Relaxed structures from a DFT study of CH adsorbed on Rh(211)

They can include metastable forms and reference structures, such as a clean host or a free molecule. Learned potentials proposed many of the starting structures, and made any amorphous part.

A slab (CHRh72), relaxed in rev-vdW-DF2 with the first 36 atoms held:
74
Lattice="10.4379 0 0 -2.0876 10.227 0 0 0 22.5" pbc="T T F"
Rh 9.394 0.852 6
Rh 7.307 2.557 6
Rh 5.219 4.261 6
Rh 3.131 5.966 6
Rh 1.044 7.67 6
Rh -1.044 9.375 6
Rh 3.479 0 6.778
Rh 1.392 1.704 6.778
Rh -0.696 3.409 6.778
Rh 7.654 5.114 6.778
Rh 5.567 6.818 6.778
Rh 3.479 8.523 6.778
Rh 5.915 0.852 7.556
Rh 3.827 2.557 7.556
Rh 1.74 4.261 7.556
Rh -0.348 5.966 7.556
Rh 8.002 7.67 7.556
Rh 5.915 9.375 7.556
Rh 0 0 8.334
Rh 8.35 1.704 8.334
Rh 6.263 3.409 8.334
Rh 4.175 5.114 8.334
Rh 2.088 6.818 8.334
Rh 0 8.523 8.334
Rh 2.436 0.852 9.112
Rh 0.348 2.557 9.112
Rh 8.698 4.261 9.112
Rh 6.611 5.966 9.112
Rh 4.523 7.67 9.112
Rh 2.436 9.375 9.112
Rh 6.959 0 9.89
Rh 4.871 1.704 9.89
Rh 2.783 3.409 9.89
Rh 0.696 5.114 9.89
Rh -1.392 6.818 9.89
Rh 6.959 8.523 9.89
Rh 5.208 4.247 10.648
Rh 1.032 7.657 10.648
Rh 9.379 0.833 10.656
Rh 7.294 2.542 10.656
Rh 3.121 5.953 10.65
Rh -1.055 9.359 10.656
Rh 1.37 1.676 11.4
Rh 9.718 3.382 11.4
Rh 7.636 5.09 11.393
Rh 5.542 6.787 11.403
Rh 3.454 8.492 11.403
Rh 1.373 10.204 11.393
Rh 1.726 4.245 12.148
Rh 5.911 0.854 12.179
Rh 3.821 2.557 12.179
Rh -0.347 5.96 12.179
Rh 8.005 7.666 12.179
Rh 5.913 9.373 12.176
Rh 0.004 0.001 13.04
Rh 8.351 1.709 13.04
Rh 6.241 3.415 13.032
Rh 0.011 8.502 13.032
Rh 4.178 5.139 13.1
Rh 2.112 6.826 13.1
Rh 2.42 0.815 13.688
Rh 0.335 2.541 13.694
Rh 8.665 4.238 13.688
Rh 6.627 5.959 13.703
Rh 4.557 7.712 13.711
Rh 2.426 9.389 13.703
Rh 4.814 1.666 14.414
Rh 2.76 3.392 14.432
Rh 0.684 5.087 14.432
Rh 9.02 6.754 14.414
Rh 6.951 8.493 14.416
Rh 4.844 10.214 14.416
C 2.733 5.478 14.586
H 3.071 5.892 15.557

A slab (CHRh72), relaxed in rev-vdW-DF2 with the first 36 atoms held:
74
Lattice="10.4379 0 0 -2.0876 10.227 0 0 0 22.5" pbc="T T F"
Rh 9.394 0.852 6
Rh 7.307 2.557 6
Rh 5.219 4.261 6
Rh 3.131 5.966 6
Rh 1.044 7.67 6
Rh -1.044 9.375 6
Rh 3.479 0 6.778
Rh 1.392 1.704 6.778
Rh -0.696 3.409 6.778
Rh 7.654 5.114 6.778
Rh 5.567 6.818 6.778
Rh 3.479 8.523 6.778
Rh 5.915 0.852 7.556
Rh 3.827 2.557 7.556
Rh 1.74 4.261 7.556
Rh -0.348 5.966 7.556
Rh 8.002 7.67 7.556
Rh 5.915 9.375 7.556
Rh 0 0 8.334
Rh 8.35 1.704 8.334
Rh 6.263 3.409 8.334
Rh 4.175 5.114 8.334
Rh 2.088 6.818 8.334
Rh 0 8.523 8.334
Rh 2.436 0.852 9.112
Rh 0.348 2.557 9.112
Rh 8.698 4.261 9.112
Rh 6.611 5.966 9.112
Rh 4.523 7.67 9.112
Rh 2.436 9.375 9.112
Rh 6.959 0 9.89
Rh 4.871 1.704 9.89
Rh 2.783 3.409 9.89
Rh 0.696 5.114 9.89
Rh -1.392 6.818 9.89
Rh 6.959 8.523 9.89
Rh 9.385 0.836 10.655
Rh 7.294 2.543 10.657
Rh 5.211 4.251 10.66
Rh 3.12 5.951 10.657
Rh 1.03 7.658 10.655
Rh -1.051 9.365 10.651
Rh 1.377 1.684 11.393
Rh 9.721 3.382 11.391
Rh 7.642 5.096 11.408
Rh 5.552 6.802 11.408
Rh 3.457 8.496 11.391
Rh 1.375 10.208 11.393
Rh 5.911 0.85 12.177
Rh 3.825 2.554 12.177
Rh 1.738 4.257 12.177
Rh -0.364 5.961 12.175
Rh 8.008 7.677 12.176
Rh 5.913 9.358 12.175
Rh 8.349 1.687 13.031
Rh 2.071 6.813 13.031
Rh -0.006 8.531 13.028
Rh -2.078 10.223 13.028
Rh 6.266 3.404 13.051
Rh 4.169 5.116 13.051
Rh 2.432 0.847 13.699
Rh 0.346 2.541 13.692
Rh 8.708 4.21 13.687
Rh 4.471 7.67 13.687
Rh 2.421 9.37 13.692
Rh 6.562 5.906 13.752
Rh 4.836 1.664 14.416
Rh 2.751 3.367 14.416
Rh 0.662 5.059 14.418
Rh 4.824 10.183 14.418
Rh -1.333 6.775 14.489
Rh 6.905 8.572 14.489
C 7.33 6.847 15.306
H 7.11 6.577 16.357

A slab (CHRh72), relaxed in rev-vdW-DF2 with the first 36 atoms held:
74
Lattice="10.4379 0 0 -2.0876 10.227 0 0 0 22.5" pbc="T T F"
Rh 9.394 0.852 6
Rh 7.307 2.557 6
Rh 5.219 4.261 6
Rh 3.131 5.966 6
Rh 1.044 7.67 6
Rh -1.044 9.375 6
Rh 3.479 0 6.778
Rh 1.392 1.704 6.778
Rh -0.696 3.409 6.778
Rh 7.654 5.114 6.778
Rh 5.567 6.818 6.778
Rh 3.479 8.523 6.778
Rh 5.915 0.852 7.556
Rh 3.827 2.557 7.556
Rh 1.74 4.261 7.556
Rh -0.348 5.966 7.556
Rh 8.002 7.67 7.556
Rh 5.915 9.375 7.556
Rh 0 0 8.334
Rh 8.35 1.704 8.334
Rh 6.263 3.409 8.334
Rh 4.175 5.114 8.334
Rh 2.088 6.818 8.334
Rh 0 8.523 8.334
Rh 2.436 0.852 9.112
Rh 0.348 2.557 9.112
Rh 8.698 4.261 9.112
Rh 6.611 5.966 9.112
Rh 4.523 7.67 9.112
Rh 2.436 9.375 9.112
Rh 6.959 0 9.89
Rh 4.871 1.704 9.89
Rh 2.783 3.409 9.89
Rh 0.696 5.114 9.89
Rh -1.392 6.818 9.89
Rh 6.959 8.523 9.89
Rh 1.037 7.664 10.649
Rh -1.049 9.367 10.649
Rh 9.385 0.836 10.651
Rh 7.298 2.546 10.661
Rh 5.21 4.251 10.661
Rh 3.117 5.953 10.651
Rh 1.369 1.682 11.397
Rh 9.712 3.385 11.4
Rh 7.642 5.098 11.39
Rh 5.549 6.784 11.4
Rh 3.461 8.496 11.397
Rh 1.373 10.205 11.39
Rh 5.911 0.853 12.183
Rh 3.829 2.553 12.183
Rh 1.733 4.257 12.172
Rh -0.357 5.972 12.174
Rh 8.01 7.663 12.174
Rh 5.912 9.367 12.172
Rh 8.364 1.668 13.018
Rh 4.137 5.12 13.018
Rh 2.079 6.818 13.04
Rh 0 8.522 13.037
Rh -2.086 10.219 13.04
Rh 6.239 3.38 13.093
Rh 2.421 0.835 13.692
Rh 0.338 2.542 13.702
Rh 4.511 7.658 13.702
Rh 2.421 9.357 13.692
Rh 8.74 4.244 13.793
Rh 6.585 6.004 13.793
Rh 4.803 1.621 14.436
Rh 2.746 3.357 14.415
Rh 0.681 5.074 14.416
Rh -1.377 6.836 14.429
Rh 6.923 8.5 14.417
Rh 4.827 10.18 14.415
C 6.984 4.293 14.68
H 6.797 4.064 15.742

A slab (CHRh72), relaxed in rev-vdW-DF2 with the first 36 atoms held:
74
Lattice="10.4379 0 0 -2.0876 10.227 0 0 0 22.5" pbc="T T F"
Rh 9.394 0.852 6
Rh 7.307 2.557 6
Rh 5.219 4.261 6
Rh 3.131 5.966 6
Rh 1.044 7.67 6
Rh -1.044 9.375 6
Rh 3.479 0 6.778
Rh 1.392 1.704 6.778
Rh -0.696 3.409 6.778
Rh 7.654 5.114 6.778
Rh 5.567 6.818 6.778
Rh 3.479 8.523 6.778
Rh 5.915 0.852 7.556
Rh 3.827 2.557 7.556
Rh 1.74 4.261 7.556
Rh -0.348 5.966 7.556
Rh 8.002 7.67 7.556
Rh 5.915 9.375 7.556
Rh 0 0 8.334
Rh 8.35 1.704 8.334
Rh 6.263 3.409 8.334
Rh 4.175 5.114 8.334
Rh 2.088 6.818 8.334
Rh 0 8.523 8.334
Rh 2.436 0.852 9.112
Rh 0.348 2.557 9.112
Rh 8.698 4.261 9.112
Rh 6.611 5.966 9.112
Rh 4.523 7.67 9.112
Rh 2.436 9.375 9.112
Rh 6.959 0 9.89
Rh 4.871 1.704 9.89
Rh 2.783 3.409 9.89
Rh 0.696 5.114 9.89
Rh -1.392 6.818 9.89
Rh 6.959 8.523 9.89
Rh 7.306 2.556 10.638
Rh 3.125 5.948 10.644
Rh -1.06 9.365 10.644
Rh 9.382 0.839 10.654
Rh 5.208 4.247 10.654
Rh 1.033 7.657 10.664
Rh 1.374 1.679 11.392
Rh 9.725 3.385 11.394
Rh 7.634 5.092 11.394
Rh 5.545 6.795 11.392
Rh 3.456 8.502 11.404
Rh 1.376 10.2 11.404
Rh 5.927 0.867 12.16
Rh 3.826 2.554 12.176
Rh 1.738 4.276 12.18
Rh -0.365 5.945 12.181
Rh 8.017 7.671 12.18
Rh 5.913 9.373 12.176
Rh 8.347 1.696 13.033
Rh 6.255 3.404 13.033
Rh 4.172 5.123 13.034
Rh -2.078 10.226 13.033
Rh 2.089 6.793 13.133
Rh -0.025 8.518 13.133
Rh 2.413 0.89 13.706
Rh 0.335 2.54 13.691
Rh 8.668 4.224 13.69
Rh 6.597 5.95 13.691
Rh 4.564 7.656 13.706
Rh 2.432 9.371 13.789
Rh 4.832 1.662 14.407
Rh 2.745 3.379 14.412
Rh 0.618 5.014 14.433
Rh 8.964 6.722 14.433
Rh 6.937 8.479 14.412
Rh 4.837 10.181 14.407
C 1.27 7.947 14.529
H 1.135 7.781 15.611
